Relaxed surfaces of ZrPbO4 (P2/c)

Miller indices refer to the conventional cell with roughly a = 4.9 Å, b = 5.8 Å, c = 5.4 Å, beta = 90.5°. A slab's termination, or an adsorbate's site, needn't be the most stable one. Unless it was free, the lattice is the bulk crystal's, which may come from another functional.

A (010) slab with H added as an adsorbate (1 H, 16 O, 4 Pb and 4 Zr atoms, net moment 1 μB), relaxed in r2SCAN with the first 8 atoms held:
25
Lattice="4.9993 0 0 0.0144 5.3592 0 0 0 25.4925" pbc="T T F"
O 3.744 2.901 6.281
O 1.272 5.143 6.282
Pb 2.502 1.342 6.803
Zr 5.009 4.021 7.472
O 3.884 0.328 8.01
O 1.119 2.355 8.01
O 3.907 3.061 9.141
O 1.11 4.981 9.142
Zr 0.005 1.343 9.601
Pb 2.5 4.012 10.444
O 1.376 2.207 10.838
O 3.677 0.417 10.857
O 3.719 3.093 12.13
O 1.367 4.866 12.19
Pb 2.543 1.316 12.526
Zr 4.993 3.937 13.463
O 1.135 2.216 13.819
O 3.848 0.301 13.913
H 2.251 5.207 14.616
O 1.395 4.953 15.039
O 4.032 3.056 15.124
Zr 0.109 1.356 15.59
Pb 2.716 3.897 16.74
O 4.027 0.287 16.826
O 1.317 2.216 16.862

A (010) slab with H added as an adsorbate (1 H, 16 O, 4 Pb and 4 Zr atoms, net moment 1 μB), relaxed in r2SCAN with the first 8 atoms held:
25
Lattice="4.9993 0 0 0.0144 5.3592 0 0 0 25.4925" pbc="T T F"
O 3.744 2.901 6.281
O 1.272 5.143 6.282
Pb 2.502 1.342 6.803
Zr 5.009 4.021 7.472
O 3.884 0.328 8.01
O 1.119 2.355 8.01
O 3.907 3.061 9.141
O 1.11 4.981 9.142
Zr 4.996 1.344 9.587
Pb 2.501 4.022 10.463
O 3.647 0.453 10.822
O 1.323 2.247 10.866
O 3.668 3.165 12.175
O 1.314 4.945 12.188
Pb 2.5 1.345 12.475
Zr 4.913 4.17 13.588
O 3.888 0.541 13.835
O 1.3 2.434 13.98
H 2.128 2.739 14.448
O 3.724 3.117 15.012
O 0.982 5.051 15.145
Zr 4.851 1.409 15.688
Pb 2.408 4.131 16.658
O 3.644 0.547 16.929
O 1.025 2.433 16.857

A (010) slab with H added as an adsorbate (1 H, 16 O, 4 Pb and 4 Zr atoms, net moment 1 μB), relaxed in r2SCAN with the first 8 atoms held:
25
Lattice="4.9993 0 0 0.0144 5.3592 0 0 0 25.4925" pbc="T T F"
O 3.744 2.901 6.281
O 1.272 5.143 6.282
Pb 2.502 1.342 6.803
Zr 5.009 4.021 7.472
O 3.884 0.328 8.01
O 1.119 2.355 8.01
O 3.907 3.061 9.141
O 1.11 4.981 9.142
Zr 0.003 1.341 9.607
Pb 2.513 4.023 10.436
O 3.658 0.447 10.86
O 1.342 2.246 10.857
O 1.348 4.919 12.141
O 3.671 3.123 12.155
Pb 2.494 1.343 12.546
Zr 0.025 4.011 13.423
O 3.882 0.378 13.846
O 1.12 2.294 13.851
O 3.965 3.089 15.082
O 1.083 4.983 15.054
Zr 4.938 1.317 15.45
Pb 2.539 4.091 16.376
O 3.624 0.596 16.781
O 1.385 2.066 16.825
H 2.209 1.519 16.944

A (010) slab (16 O, 4 Pb and 4 Zr atoms), relaxed in r2SCAN with the first 8 atoms held:
24
Lattice="4.9993 0 0 0.0144 5.3592 0 0 0 25.4925" pbc="T T F"
O 3.744 2.901 6.281
O 1.272 5.143 6.282
Pb 2.502 1.342 6.803
Zr 5.009 4.021 7.472
O 3.884 0.328 8.01
O 1.119 2.355 8.01
O 3.907 3.061 9.141
O 1.11 4.981 9.142
Zr 5.001 1.342 9.615
Pb 2.509 4.021 10.427
O 3.661 0.442 10.868
O 1.342 2.242 10.867
O 3.669 3.121 12.128
O 1.349 4.92 12.128
Pb 2.501 1.341 12.57
Zr 5.009 4.02 13.38
O 3.903 0.383 13.852
O 1.105 2.303 13.854
O 3.893 3.009 14.985
O 1.128 5.035 14.985
Zr 5 1.34 15.521
Pb 2.508 4.019 16.192
O 3.736 0.22 16.71
O 1.266 2.461 16.714
